Relaxed crystal structures

Li9Sn2Si (P3m1), relaxed in r2SCAN:
{"group": "P3m1", "cell": {"a": 4.621, "c": 10.797}, "sites": [["Sn", "1a", 0, 0, 0], ["Si", "1a", 0, 0, 0.2502], ["Li", "1a", 0, 0, 0.4946], ["Li", "1a", 0, 0, 0.7365], ["Li", "1b", "1/3", "2/3", 0.1146], ["Li", "1b", "1/3", "2/3", 0.3485], ["Sn", "1b", "1/3", "2/3", 0.6094], ["Li", "1b", "1/3", "2/3", 0.8687], ["Li", "1c", "2/3", "1/3", 0.1519], ["Li", "1c", "2/3", "1/3", 0.3867], ["Li", "1c", "2/3", "1/3", 0.6367], ["Li", "1c", "2/3", "1/3", 0.9021]]}

Li9Sn2Si (Pm), relaxed in r2SCAN:
{"group": "Pm", "cell": {"a": 6.753, "b": 4.5, "c": 6.837, "beta": 103.65}, "sites": [["Sn", "1a", 0, 0, 0], ["Li", "1b", 0.7306, 0.5, 0.9912], ["Li", "1a", 0.4781, 0, 0.9442], ["Li", "1b", 0.2391, 0.5, 0.9769], ["Li", "1b", 0.0444, 0.5, 0.3079], ["Si", "1a", 0.7832, 0, 0.2838], ["Li", "1b", 0.6013, 0.5, 0.3349], ["Li", "1a", 0.354, 0, 0.3273], ["Li", "1a", 0.1233, 0, 0.6147], ["Li", "1b", 0.9076, 0.5, 0.6678], ["Li", "1a", 0.6726, 0, 0.6361], ["Sn", "1b", 0.3988, 0.5, 0.6399]]}

Li9Sn2Si (P-3m1), relaxed in r2SCAN:
{"group": "P-3m1", "cell": {"a": 4.566, "c": 22.357}, "sites": [["Si", "2c", 0, 0, 0.0528], ["Li", "2c", 0, 0, 0.1748], ["Li", "2c", 0, 0, 0.3038], ["Li", "2c", 0, 0, 0.4302], ["Li", "2d", "1/3", "2/3", 0.0996], ["Sn", "2d", "1/3", "2/3", 0.2229], ["Li", "2d", "1/3", "2/3", 0.3492], ["Li", "2d", "1/3", "2/3", 0.4709], ["Sn", "2d", "1/3", "2/3", 0.5997], ["Li", "2d", "1/3", "2/3", 0.7288], ["Li", "2d", "1/3", "2/3", 0.8546], ["Li", "2d", "1/3", "2/3", 0.9812]]}

Li9Sn2Si (P2/m), relaxed in r2SCAN:
{"group": "P2/m", "cell": {"a": 6.77, "b": 4.509, "c": 13.633, "beta": 103.75}, "sites": [["Si", "2n", 0.9056, 0.5, 0.0647], ["Sn", "2n", 0.1119, 0.5, 0.4216], ["Sn", "2m", 0.5035, 0, 0.2429], ["Li", "2m", 0.147, 0, 0.0794], ["Li", "2m", 0.836, 0, 0.4195], ["Li", "2m", 0.6968, 0, 0.0855], ["Li", "2m", 0.3374, 0, 0.4077], ["Li", "2n", 0.2265, 0.5, 0.2353], ["Li", "2n", 0.7717, 0.5, 0.2381], ["Li", "2n", 0.4251, 0.5, 0.0894], ["Li", "2n", 0.5676, 0.5, 0.3957], ["Li", "2m", 0.0054, 0, 0.2545]]}
